Relaxed surfaces of SF8 (C2/c)

Miller indices refer to the conventional cell with roughly a = 7.8 Å, b = 5.7 Å, c = 21.8 Å, beta = 92.7°. A slab's termination, or an adsorbate's site, needn't be the most stable one. Unless it was free, the lattice is the bulk crystal's, which may come from another functional.

A (001) slab (32 F and 4 S atoms), relaxed in r2SCAN:
36
Lattice="4.8725 0 0 1.3221 4.6897 0 0 0 33.7434" pbc="T T F"
F 2.924 1.098 6.79
F 5.596 4.017 6.816
F 4.883 1.206 7.842
S 3.631 0.254 7.914
F 3.702 3.991 7.987
F 2.989 1.18 9.013
F 5.661 4.099 9.04
F 0.566 1.27 10.861
F 3.588 3.564 11.225
F 1.353 2.279 11.423
F 4.379 4.574 11.781
F 4.147 1.733 13.612
F 1.975 4.675 13.628
S 4.868 0.892 14.733
F 1.23 1.867 14.669
F 4.954 4.609 14.798
F 4.206 1.8 15.837
F 0.718 0.053 15.852
F 1.363 2.416 17.907
F 4.851 4.163 17.892
F 1.937 4.297 18.945
S 5.574 3.324 19.01
F 4.339 2.349 19.074
F 1.422 2.483 20.131
F 4.916 4.231 20.115
F 2.512 4.332 21.962
F 4.216 1.937 22.32
F 1.981 0.652 22.518
F 5.003 2.946 22.883
F 4.78 0.117 24.704
F 2.58 3.036 24.73
F 1.867 0.225 25.757
S 1.938 3.962 25.83
F 5.559 3.01 25.902
F 4.846 0.199 26.927
F 2.645 3.118 26.954

A (001) slab (32 F and 4 S atoms), relaxed in r2SCAN:
36
Lattice="4.8725 0 0 1.3221 4.6897 0 0 0 35.5353" pbc="T T F"
F 1.057 3.169 6.599
F 2.117 2.501 7.216
F 4.288 1.974 8.95
F 0.789 0.223 8.977
F 3.7 0.113 10.024
S 4.938 1.085 10.076
F 1.302 2.058 10.13
F 0.718 0.198 11.201
F 4.211 1.947 11.174
F 4.849 4.279 13.234
F 1.358 2.53 13.254
F 1.924 4.405 14.307
F 4.322 2.461 14.402
S 5.56 3.433 14.355
F 1.395 2.586 15.479
F 4.892 4.337 15.459
F 2.29 4.68 17.311
F 4 2.286 17.613
F 1.97 0.749 17.922
F 5.002 3.045 18.225
F 4.627 0.447 20.077
F 2.389 3.339 20.057
F 1.715 0.487 21.134
F 5.367 3.322 21.228
S 1.766 4.25 21.18
F 4.694 0.473 22.302
F 2.452 3.359 22.281
F 4.871 3.342 24.335
F 2.239 0.455 24.361
F 2.922 3.285 25.405
F 4.143 0.448 25.512
S 4.194 4.21 25.459
F 2.192 0.388 26.586
F 4.827 3.28 26.559
F 2.275 2.62 28.32
F 1.92 3.822 28.936

A (11-1) slab (96 F and 12 S atoms), relaxed in r2SCAN:
108
Lattice="4.8725 0 0 0.6965 22.5895 0 0 0 26.9732" pbc="T T F"
F 1.626 15.945 6.814
F 2.774 16.701 7.067
F 4.778 20.851 7.195
F 2.827 19.785 7.286
F 3.95 13.897 7.458
F 4.728 18.645 7.495
F 1.972 12.892 7.638
F 3.056 4.852 7.843
F 3.842 11.714 7.877
F 4.223 5.557 8.152
S 4.086 19.885 8.226
F 1.379 9.727 8.285
F 4.293 8.678 8.382
F 0.479 2.671 8.508
F 3.344 1.721 8.647
F 1.313 7.521 8.571
S 3.248 13.007 8.55
F 0.303 0.506 9.004
F 3.444 21.123 8.957
F 2.654 14.302 9.222
F 5.347 19.983 9.163
S 0.685 8.76 9.315
F 4.819 16.174 9.303
F 3.395 18.918 9.258
F 4.526 13.119 9.462
S 4.588 1.838 9.604
F 2.548 12.119 9.646
F 1.126 16.847 9.635
F 4.931 9.997 10.06
F 4.002 3.171 10.206
F 1.951 8.841 10.246
F 1.348 5.013 10.347
F 4.863 7.79 10.343
F 0.961 1.953 10.56
F 3.821 1.009 10.7
F 2.523 5.686 10.695
F 2.994 16.904 11.541
F 1.55 21.597 11.729
F 4.175 17.563 11.895
F 4.424 20.626 11.876
F 0.53 14.765 12.007
F 1.402 19.416 12.142
F 3.436 13.736 12.187
F 0.45 12.573 12.386
F 4.385 5.803 12.585
F 2.851 10.534 12.8
S 0.816 20.718 12.809
F 0.702 6.443 12.945
F 0.886 9.508 12.981
F 1.933 3.629 13.084
S 4.721 13.846 13.089
F 4.81 2.654 13.232
F 2.773 8.343 13.183
F 1.79 1.446 13.5
F 5.101 22.019 13.473
F 2.081 20.811 13.741
F 4.118 15.122 13.79
S 2.17 9.618 13.884
F 4.958 19.836 13.889
F 1.133 13.956 13.992
F 1.317 17.022 14.029
S 1.202 2.747 14.164
F 4.04 12.93 14.173
F 2.506 17.662 14.388
F 1.569 10.892 14.587
F 0.616 4.049 14.831
F 3.455 9.729 14.786
F 1.489 8.7 14.966
F 2.467 2.839 15.097
F 2.716 5.902 15.078
F 0.468 1.867 15.244
F 3.897 6.561 15.432
F 4.368 17.779 16.278
F 3.07 22.456 16.273
F 1.058 21.511 16.413
F 2.028 15.674 16.631
F 0.67 18.452 16.626
F 4.94 14.623 16.728
F 2.889 20.294 16.767
F 1.96 13.467 16.914
F 0.893 6.618 17.338
F 4.343 11.346 17.327
S 2.304 21.627 17.369
F 2.365 10.346 17.511
F 3.496 4.547 17.716
F 2.072 7.291 17.67
S 1.334 14.705 17.659
F 1.544 3.481 17.811
F 4.237 9.163 17.751
F 1.019 0.369 17.969
F 3.447 2.342 18.016
F 3.547 21.744 18.327
S 3.643 10.458 18.423
F 0.706 15.944 18.402
F 1.54 20.794 18.465
F 2.598 14.787 18.591
S 2.805 3.58 18.748
F 0.64 13.738 18.688
F 2.668 17.908 18.822
F 3.049 11.751 19.096
F 3.835 18.613 19.13
F 4.92 10.573 19.335
F 2.163 4.819 19.479
F 2.942 9.568 19.516
F 4.064 3.679 19.687
F 2.113 2.613 19.779
F 4.117 6.764 19.906
F 0.392 7.52 20.159

A (110) slab (96 F and 12 S atoms), relaxed in r2SCAN:
108
Lattice="4.8725 0 0 -0.6256 22.1976 0 0 0 27.3396" pbc="T T F"
F 2.976 5.51 6.833
F 0.135 1.042 7.013
F 3.195 2.333 6.977
F 0.345 3.259 7.023
F 4.144 6.132 7.281
S 4.454 2.209 7.912
F 1.811 16.57 7.954
F 1.301 7.904 8.064
F 4.294 9.095 8.111
F 3.895 12.144 8.143
F 2.042 13.374 8.146
F 1.391 10.123 8.208
F 4.035 14.365 8.168
F 2.975 17.208 8.391
F 3.688 1.161 8.804
F 0.842 2.084 8.847
F 3.902 3.377 8.814
S 0.69 8.983 9.035
S 3.319 13.284 9.061
F 3.138 20.207 9.128
F 0.14 19.007 9.16
F 1.274 5.106 9.312
F 0.236 21.227 9.308
F 2.437 5.703 9.806
F -0.012 7.841 9.861
F 1.96 8.871 9.958
F 0.08 10.06 10.008
F 2.604 12.206 9.958
F -0.276 13.194 9.976
F 2.743 14.428 9.979
S -0.506 20.09 10.105
F 0.094 16.222 10.412
F 1.265 16.799 10.911
F 3.627 18.953 10.903
F 3.718 21.172 11.048
F 0.725 19.975 11.079
F 1.686 0.945 11.625
F 4.699 2.173 11.611
F 4.298 5.394 11.647
F 1.816 3.167 11.694
F 0.608 5.94 12.157
S 1.084 2.068 12.551
F 2.729 7.731 12.73
F 0.463 12.029 12.729
F 3.118 16.482 12.745
F 0.857 8.937 12.764
F 2.835 9.954 12.787
F 3.465 13.232 12.764
F 0.572 14.252 12.789
F 4.298 17.039 13.246
F 0.349 0.971 13.407
F 2.341 1.961 13.492
F 0.485 3.191 13.479
S 2.141 8.851 13.67
S -0.123 13.147 13.67
F -0.323 20.036 13.848
F 1.534 18.806 13.861
F 1.67 21.027 13.932
F 2.593 4.959 14.093
F 3.773 5.516 14.595
F 1.447 7.746 14.551
F 3.426 8.765 14.575
F 1.555 9.968 14.611
F 4.056 12.044 14.553
F 1.161 13.06 14.575
F 4.162 14.267 14.609
S 0.935 19.93 14.789
F 1.411 16.058 15.183
F 0.203 18.831 15.646
F 2.593 16.603 15.693
F 2.192 19.825 15.729
F 0.333 21.052 15.715
F 3.173 0.826 16.292
F 1.294 2.023 16.26
F 3.264 3.045 16.437
F 0.754 5.198 16.429
F 1.925 5.776 16.928
S 2.525 1.907 17.235
F 1.939 11.937 17.332
F 4.149 7.57 17.361
F 2.295 8.803 17.364
F 4.287 9.791 17.382
F 0.059 13.127 17.382
F 2.03 14.156 17.479
F -0.418 16.294 17.534
F 1.782 0.771 18.032
F 0.745 16.892 18.028
F 3.753 1.791 18.212
F 1.878 2.99 18.179
S 3.572 8.713 18.278
S 1.329 13.015 18.304
F 2.989 18.621 18.525
F 1.177 19.913 18.493
F 3.203 20.836 18.536
F 3.916 4.79 18.949
F 0.628 11.874 19.132
F 2.856 7.632 19.172
F -0.024 8.624 19.194
F 2.996 9.854 19.197
F 2.597 12.902 19.229
F 0.717 14.094 19.276
F 0.207 5.428 19.386
S 2.437 19.789 19.427
F 2.747 15.865 20.058
F 1.674 18.738 20.317
F 1.884 20.955 20.326
F 3.696 19.664 20.363
F 3.915 16.487 20.507

A (112) slab (96 F and 12 S atoms), relaxed in r2SCAN:
108
Lattice="4.8725 0 0 1.6027 24.2815 0 0 0 26.5802" pbc="T T F"
F 1.382 4.564 6.91
F 1.328 7.651 6.907
F 4.296 8.697 7.389
F 3.095 24.086 7.54
F 2.555 4.928 7.576
F 1.371 9.639 7.906
F 3.76 16.239 7.948
F 3.772 19.334 7.918
F 4.546 1 8.001
S 0.689 8.254 8.212
F 1.874 20.424 8.317
F 1.69 1.834 8.434
F 4.879 6.869 8.519
F 3.915 11.53 8.62
F 4.943 16.585 8.607
S 0.924 0.515 8.824
F 3.821 21.322 8.917
F 1.956 7.812 9.036
F 2.071 12.672 9.109
F 4.356 4.007 9.227
S 3.093 19.954 9.194
F 1.759 23.48 9.216
F 4.924 8.856 9.52
F 4.07 13.558 9.524
F 2.367 18.585 9.474
F 2.177 0.032 9.645
F 0.678 4.275 9.901
S 3.344 12.218 9.915
F 0.357 1.226 10.11
F 4.314 19.485 10.071
F 2.618 10.878 10.31
F 1.872 15.699 10.286
F 2.412 20.574 10.471
F 4.618 11.763 10.72
F 3.063 16.006 10.949
F 2.752 5.71 11.156
F 2.772 12.908 11.21
F 2.595 2.644 11.27
F 0.868 6.793 11.646
F 4.584 22.207 11.787
F 3.756 2.96 11.981
F 2.837 7.735 12.076
F 5.147 17.397 12.228
F 2.712 23.331 12.229
F 4.996 14.358 12.344
S 2.15 6.369 12.454
F 3.277 18.522 12.672
F 4.69 24.23 12.709
F 1.463 5.003 12.828
F 5.34 9.643 12.827
F 1.287 14.671 13.053
S 3.965 22.88 13.068
F 5.259 19.418 13.152
F 3.433 5.946 13.262
F 3.458 10.723 13.318
F 3.235 21.533 13.428
F 0.732 1.998 13.527
S 4.529 18.071 13.512
F 1.551 7.026 13.753
F 5.428 11.666 13.752
F 3.803 16.721 13.871
F 5.217 22.429 13.908
S 4.741 10.3 14.126
F 1.895 2.311 14.236
F 5.782 17.62 14.352
F 3.347 23.554 14.352
F 4.055 8.935 14.504
F 3.135 13.71 14.599
F 3.91 18.744 14.793
F 1.151 9.876 14.934
F 4.296 14.025 15.311
F 4.12 3.762 15.37
F 4.139 10.959 15.425
F 3.828 0.664 15.631
F 2.274 4.907 15.86
F 6.082 20.376 16.109
F 0.147 0.97 16.295
F 4.273 5.792 16.27
F 1.662 15.443 16.471
F 4.18 21.465 16.509
S 3.548 4.452 16.665
F 1.341 12.395 16.679
F 4.714 16.638 16.935
F 2.821 3.111 17.057
F 1.967 7.814 17.06
F 6.127 22.366 17.107
F 2.535 12.662 17.354
F 1.862 17.471 17.365
S 5.401 20.997 17.386
F 4.82 3.997 17.471
F 4.935 8.858 17.544
F 4.673 19.629 17.663
S 1.094 16.154 17.757
F 1.949 0.085 17.973
F 2.976 5.139 17.96
F 2.012 9.801 18.062
F 5.201 14.835 18.147
F 1.747 20.527 18.263
S 1.329 8.416 18.368
F 3.131 0.431 18.632
F 2.345 15.669 18.579
F 0.647 7.031 18.675
F 4.722 21.617 18.662
F 4.336 11.741 19.004
F 5.399 16.865 19.04
F 2.595 7.973 19.192
F 0.691 9.018 19.673
F 5.509 12.105 19.67

A (11-3) slab (96 F and 12 S atoms), relaxed in r2SCAN:
108
Lattice="4.8725 0 0 -1.5318 26.0259 0 0 0 26.4109" pbc="T T F"
F 0.278 14.307 7.005
F 3.216 13.335 7.519
F 1.533 16.697 7.457
F 0.336 1.617 7.827
F 0.26 12.337 8.04
F 2.315 17.715 8.01
F 2.767 22.959 8.026
F 3.259 0.653 8.3
F 1.488 4.119 8.281
S -0.372 13.749 8.328
F 0.847 21.914 8.446
F 3.868 15.162 8.61
F 2.292 5.129 8.815
F 2.773 10.508 8.923
F 2.778 20.966 9.022
F -1.247 25.75 9.001
S 4.491 1.143 9.148
F 0.915 14.162 9.134
F 3.829 2.563 9.295
F -0.339 18.204 9.322
S 2.088 22.352 9.309
F 0.839 9.494 9.35
F 3.852 13.194 9.65
F 1.397 23.737 9.6
F 2.758 8.499 9.883
F 0.432 19.222 9.892
F 0.854 1.631 9.993
F 4.513 5.687 10.13
S 2.099 9.891 10.206
F 3.331 22.79 10.172
F 3.771 0.672 10.466
F 1.441 11.283 10.533
F 1.409 21.746 10.596
F 0.42 6.717 10.666
F 1.764 16.713 10.925
F 3.36 10.289 11.06
F -0.176 15.741 11.43
F 1.423 9.274 11.488
F 2.875 19.239 11.592
F 1.771 4.182 11.765
F 1.74 14.747 11.965
F -0.553 25.265 12.012
F 3.654 20.27 12.126
F 4.679 3.249 12.24
S 1.104 16.159 12.244
F 2.848 6.749 12.391
F 0.467 17.572 12.518
F 2.353 24.334 12.485
F -0.658 12.869 12.847
F 1.694 2.268 12.898
F 3.652 7.747 12.951
S 1.058 3.696 13.083
F 2.385 16.576 13.059
F -0.634 23.351 13.144
F 0.424 5.125 13.267
S -1.268 24.78 13.328
F 2.278 11.899 13.352
F 4.501 0.182 13.513
F 1.011 20.729 13.459
F 0.448 15.607 13.564
F 2.31 4.141 13.925
F 4.196 10.904 13.893
F 1.815 21.727 14.02
S 3.558 12.317 14.167
F -0.016 25.227 14.171
F 1.009 8.206 14.285
F 0.343 3.21 14.398
F 2.923 13.729 14.446
F 2.891 24.293 14.646
F 1.788 9.237 14.819
F 3.239 19.202 14.923
F -0.034 12.735 14.98
F 1.302 18.187 15.351
F 2.899 11.762 15.486
F -0.63 21.759 15.745
F 3.254 6.729 15.815
F 2.424 1.778 15.945
F 3.221 17.192 15.878
F 1.332 5.686 16.239
S 2.564 18.585 16.205
F 0.15 22.789 16.281
F 0.469 0.819 16.418
F 4.231 9.254 16.519
F 1.905 19.977 16.528
F 3.266 4.739 16.811
F 0.811 15.282 16.761
S 2.574 6.124 17.102
F 0.13 10.272 17.088
F -1.049 18.981 17.061
F 0.834 25.913 17.116
S 1.704 1.307 17.263
F 3.748 14.314 17.277
F 1.038 2.725 17.41
F 1.885 7.509 17.389
F 1.89 17.968 17.488
F 2.37 23.347 17.596
F 0.795 13.314 17.8
F 3.815 6.562 17.964
F 2.936 1.797 18.111
S 0.162 14.727 18.083
F 3.175 24.357 18.13
F 1.896 5.517 18.385
F 2.347 10.761 18.401
F -0.47 16.139 18.371
F 0.986 0.833 18.584
F 1.447 15.141 18.892
F 3.13 11.778 18.954
F -0.488 14.169 19.406
